Relaxed point defects in Zr2ScN3 (P63mc)

Each is one defect in a periodic cell, named by the atoms that it adds and removes. Nearby atoms may have rearranged, and its site needn't be the most stable one. Unless it was free, the lattice is the bulk crystal's, which may come from another functional.

Cu in place of one Sc atom (CuN54Sc17Zr36), relaxed in r2SCAN:
108
Lattice="-9.6321 0 0 4.816 -8.3416 0 0 0 15.9089" pbc="T T T"
N 4.815 -8.34 0.01
N -3.214 -5.563 0.007
N 0 -5.559 0.014
N 3.211 -5.563 0.01
N -4.818 -2.781 0.012
N -1.604 -2.782 0.014
N 1.603 -2.782 0.015
N -6.422 -0.001 0.012
N -3.212 -0.001 0.012
Zr -4.816 -6.488 1.337
Zr -1.61 -6.484 1.345
Zr 1.608 -6.485 1.347
Zr -6.423 -3.713 1.348
Zr -3.21 -3.713 1.345
Zr 0 -3.707 1.343
Zr -8.032 -0.925 1.348
Zr -4.817 -0.928 1.338
Zr -1.601 -0.926 1.347
N -3.206 -7.418 2.57
N -0.002 -7.413 2.568
N 3.204 -7.419 2.568
N -4.816 -4.629 2.57
N -1.603 -4.633 2.58
N 1.606 -4.635 2.582
N -6.422 -1.854 2.571
N -3.21 -1.856 2.568
N 0 -1.852 2.582
Zr -4.82 -8.318 3.999
Zr -6.403 -5.577 3.999
Zr -3.222 -5.567 3.984
Zr 0.002 -5.558 3.982
Zr -4.816 -2.774 3.971
Zr -1.601 -2.78 3.982
Zr 1.605 -2.781 3.985
Zr -6.416 -0.003 3.971
Zr -3.222 -0.006 3.967
N 3.14 -7.456 5.323
N -3.161 -7.446 5.333
N -4.819 -4.576 5.333
N 0.001 -7.411 5.379
N -1.604 -4.634 5.387
N 1.616 -4.639 5.389
N -6.426 -1.856 5.382
N -3.207 -1.855 5.379
N 0.001 -1.842 5.389
Cu -4.428 -6.264 6.546
Sc -1.611 -6.489 6.6
Sc 1.655 -6.493 6.597
Sc -6.404 -3.741 6.604
Sc -3.215 -3.712 6.6
Sc 0.005 -3.705 6.616
Sc -8.047 -0.895 6.604
Sc -4.817 -0.927 6.595
Sc -1.585 -0.881 6.597
N -1.611 -8.339 7.961
N 1.609 -8.34 7.962
N -0.002 -5.561 7.975
N -3.152 -5.527 8.018
N 3.132 -5.526 8.035
N -4.816 -2.787 7.961
N -1.606 -2.783 7.975
N 1.602 -2.782 7.976
N -0.009 -0.085 8.035
Zr 3.226 -7.406 9.248
Zr -3.233 -7.413 9.255
Zr -0.001 -7.41 9.296
Zr -4.826 -4.654 9.255
Zr -1.607 -4.635 9.302
Zr 1.597 -4.634 9.308
Zr -6.43 -1.859 9.295
Zr -3.207 -1.857 9.296
Zr -0.004 -1.861 9.308
N -4.819 -6.49 10.51
N -1.616 -6.495 10.525
N 1.609 -6.495 10.527
N -6.417 -3.713 10.527
N -3.222 -3.713 10.525
N -0.011 -3.714 10.549
N -8.029 -0.92 10.527
N -4.818 -0.928 10.523
N -1.609 -0.92 10.527
Zr -3.215 -5.564 11.931
Zr -0.004 -5.567 11.944
Zr 3.209 -5.564 11.931
Zr -4.819 -2.782 11.936
Zr -1.613 -2.781 11.944
Zr 1.605 -2.781 11.943
Zr -6.424 -0.002 11.936
Zr -3.213 -0.001 11.935
Zr -0.003 0 11.931
N -4.818 -6.489 13.338
N -1.608 -6.491 13.342
N 1.603 -6.49 13.343
N -6.423 -3.708 13.342
N -3.214 -3.708 13.342
N -0.002 -3.709 13.346
N -8.028 -0.928 13.342
N -4.818 -0.928 13.341
N -1.608 -0.928 13.343
Sc -3.214 -7.415 14.556
Sc -0.002 -7.417 14.558
Sc 3.21 -7.415 14.556
Sc -4.818 -4.637 14.556
Sc -1.609 -4.636 14.557
Sc 1.605 -4.636 14.558
Sc -6.423 -1.855 14.558
Sc -3.213 -1.854 14.558
Sc -0.002 -1.853 14.558

Cu in place of one Zr atom (CuN54Sc18Zr35), relaxed in r2SCAN:
108
Lattice="-9.6321 0 0 4.816 -8.3416 0 0 0 15.9089" pbc="T T T"
N -1.613 -8.337 0.023
N 1.613 -8.337 0.023
N 0 -5.558 0.019
N -4.816 -2.789 0.023
N -1.602 -2.782 0.019
N 1.602 -2.782 0.019
Cu -4.816 -6.488 0.764
Zr 0 -3.707 1.324
Zr -1.667 -6.49 1.351
Zr 1.667 -6.49 1.351
Zr -6.389 -3.76 1.351
Zr -3.243 -3.76 1.351
Zr -8.056 -0.872 1.351
Zr -4.816 -0.927 1.371
Zr -1.576 -0.872 1.351
N -3.174 -7.436 2.627
N 0 -7.401 2.576
N 3.174 -7.436 2.627
N -4.816 -4.591 2.627
N -1.614 -4.639 2.576
N 1.614 -4.639 2.576
N -6.433 -1.861 2.576
N -3.199 -1.861 2.576
N 0 -1.844 2.576
Zr -4.816 -8.314 3.968
Zr -6.397 -5.575 3.968
Zr -3.235 -5.575 3.968
Zr 0 -5.555 3.982
Zr -4.816 -2.762 4.01
Zr -1.6 -2.783 3.982
Zr 1.6 -2.783 3.982
Zr -6.405 -0.009 4.01
Zr -3.227 -0.009 4.01
N -3.204 -7.419 5.395
N 0 -7.414 5.396
N 3.204 -7.419 5.395
N -4.816 -4.626 5.395
N -1.603 -4.633 5.389
N 1.603 -4.633 5.389
N -6.422 -1.854 5.396
N -3.21 -1.854 5.396
N 0 -1.857 5.389
Sc -4.816 -6.488 6.6
Sc -1.61 -6.483 6.593
Sc 1.61 -6.483 6.593
Sc -6.424 -3.714 6.593
Sc -3.209 -3.714 6.593
Sc 0 -3.707 6.599
Sc -8.033 -0.926 6.593
Sc -4.816 -0.927 6.613
Sc -1.599 -0.926 6.593
N -4.816 -8.34 7.972
N -6.42 -5.562 7.972
N -3.212 -5.562 7.972
N 0 -5.56 7.975
N -4.816 -2.78 7.977
N -1.604 -2.781 7.975
N 1.604 -2.781 7.975
N -6.421 0 7.977
N -3.211 0 7.977
Zr -3.21 -7.415 9.296
Zr 0 -7.414 9.298
Zr 3.21 -7.415 9.296
Zr -4.816 -4.634 9.296
Zr -1.606 -4.634 9.295
Zr 1.606 -4.634 9.295
Zr -6.422 -1.854 9.298
Zr -3.21 -1.854 9.298
Zr 0 -1.853 9.295
N -4.816 -6.488 10.528
N -1.605 -6.489 10.527
N 1.605 -6.489 10.527
N -6.421 -3.707 10.527
N -3.211 -3.707 10.527
N 0 -3.707 10.526
N -8.026 -0.927 10.527
N -4.816 -0.927 10.529
N -1.606 -0.927 10.527
Zr -3.21 -5.561 11.936
Zr 0 -5.562 11.932
Zr 3.21 -5.561 11.936
Zr -8.026 -2.78 11.932
Zr -4.816 -2.78 11.939
Zr -1.606 -2.78 11.932
Zr -6.421 0 11.939
Zr -3.211 0 11.939
Zr 0 -0.001 11.936
N -4.816 -6.488 13.339
N -1.602 -6.492 13.334
N 1.602 -6.492 13.334
N -6.42 -3.703 13.334
N -3.212 -3.703 13.334
N 0 -3.707 13.327
N -8.022 -0.928 13.334
N -4.816 -0.927 13.348
N -1.61 -0.928 13.334
Sc -3.22 -7.41 14.582
Sc 0 -7.408 14.575
Sc 3.22 -7.41 14.582
Sc -4.816 -4.645 14.582
Sc -1.606 -4.634 14.562
Sc 1.606 -4.634 14.562
Sc -6.428 -1.857 14.575
Sc -3.204 -1.857 14.575
Sc 0 -1.853 14.562
N -3.135 -5.517 15.874
N 3.135 -5.517 15.874
N 0 -0.087 15.874

Cu in place of one N atom (CuN53Sc18Zr36), relaxed in r2SCAN:
108
Lattice="-9.6321 0 0 4.816 -8.3416 0 0 0 15.9089" pbc="T T T"
N 1.608 -8.339 0.003
N -4.815 -2.78 0.003
N -1.602 -2.78 0.003
Zr -4.875 -6.451 1.255
Zr -1.543 -6.452 1.255
Zr 1.607 -6.496 1.322
Zr -6.411 -3.702 1.321
Zr -3.208 -3.713 1.325
Zr -0.006 -3.702 1.322
Zr -8.024 -0.996 1.255
Zr -4.82 -0.922 1.325
Zr -1.597 -0.922 1.325
N 0.036 -7.421 2.573
N 3.18 -7.422 2.572
N -4.824 -4.6 2.572
N -1.593 -4.6 2.572
N 1.608 -4.633 2.573
N -6.395 -1.878 2.573
N -3.208 -1.852 2.568
N -0.021 -1.877 2.572
Cu -3.209 -7.414 2.795
Zr -6.416 -5.561 3.975
Zr 0 -5.561 3.975
Zr -3.208 -5.375 4.05
Zr -8.024 -2.776 3.975
Zr -4.8 -2.771 3.996
Zr -1.617 -2.771 3.996
Zr -6.259 -0.091 4.05
Zr -3.208 -0.015 3.996
Zr -0.158 -0.091 4.051
N -3.209 -7.414 5.394
N 0.018 -7.399 5.414
N 3.197 -7.399 5.414
N -4.834 -4.627 5.414
N -1.582 -4.626 5.414
N 1.608 -4.633 5.364
N -6.424 -1.874 5.414
N -3.208 -1.852 5.419
N 0.007 -1.873 5.414
Sc -4.802 -6.493 6.603
Sc -1.614 -6.493 6.603
Sc 1.608 -6.483 6.612
Sc -6.422 -3.708 6.612
Sc -3.208 -3.69 6.633
Sc 0.006 -3.708 6.612
Sc -8.024 -0.912 6.603
Sc -4.799 -0.934 6.633
Sc -1.617 -0.934 6.634
N 1.608 -8.339 7.976
N -6.422 -5.558 7.978
N -3.208 -5.556 7.978
N 0.005 -5.558 7.978
N -8.024 -2.782 7.978
N -4.814 -2.779 7.976
N -1.602 -2.78 7.976
N -6.416 0 7.978
N 0 0 7.978
Zr -3.208 -7.413 9.298
Zr 0.002 -7.412 9.294
Zr 3.214 -7.411 9.294
Zr -4.815 -4.634 9.294
Zr -1.602 -4.634 9.294
Zr 1.608 -4.633 9.293
Zr -6.421 -1.853 9.294
Zr -3.208 -1.852 9.304
Zr 0.004 -1.853 9.294
N -4.814 -6.486 10.525
N -1.603 -6.486 10.525
N 1.608 -6.487 10.524
N -6.419 -3.706 10.524
N -3.208 -3.709 10.527
N 0.002 -3.706 10.524
N -8.024 -0.926 10.525
N -4.816 -0.924 10.527
N -1.601 -0.924 10.527
Zr -4.812 -8.34 11.93
Zr -1.604 -8.339 11.93
Zr 1.608 -8.339 11.931
Zr -6.42 -5.559 11.928
Zr -3.208 -5.561 11.93
Zr 0.003 -5.559 11.928
Zr -8.025 -2.78 11.928
Zr -4.815 -2.78 11.931
Zr -1.602 -2.78 11.931
N -4.814 -6.487 13.327
N -1.603 -6.487 13.327
N 1.607 -6.49 13.319
N -6.416 -3.704 13.318
N -3.208 -3.697 13.324
N -0.001 -3.705 13.319
N -8.024 -0.925 13.327
N -4.806 -0.93 13.324
N -1.611 -0.93 13.324
Sc 0.002 -7.42 14.543
Sc 3.213 -7.42 14.543
Sc -4.808 -4.63 14.543
Sc -1.609 -4.63 14.543
Sc 1.608 -4.633 14.547
Sc -6.414 -1.849 14.543
Sc -0.003 -1.849 14.543
Sc -3.209 -7.414 14.56
Sc -3.209 -1.852 14.553
N -3.209 -5.538 15.884
N 0.021 -5.549 15.882
N 3.194 -5.549 15.882
N 1.607 -2.802 15.882
N -6.4 -0.01 15.884
N -0.017 -0.01 15.884
